Relaxed crystal structures

LiCuAl2Te4 (I-4), relaxed in r2SCAN:
{"group": "I-4", "cell": {"a": 6.165, "c": 12.015}, "sites": [["Li", "2a", 0, 0, 0], ["Cu", "2c", 0, 0.5, 0.25], ["Al", "2b", 0, 0, 0.5], ["Al", "2d", 0, 0.5, 0.75], ["Te", "8g", 0.2417, 0.2469, 0.3715]]}

CuBeGaTe3 (Cm), relaxed in r2SCAN:
{"group": "Cm", "cell": {"a": 13.805, "b": 4.176, "c": 5.912, "beta": 115.26}, "sites": [["Cu", "2a", 0, 0, 0], ["Be", "2a", 0.3383, 0, 0.3435], ["Ga", "2a", 0.6686, 0, 0.685], ["Te", "2a", 0.1733, 0, 0.4096], ["Te", "2a", 0.4929, 0, 0.746], ["Te", "2a", 0.8398, 0, 0.1158]]}
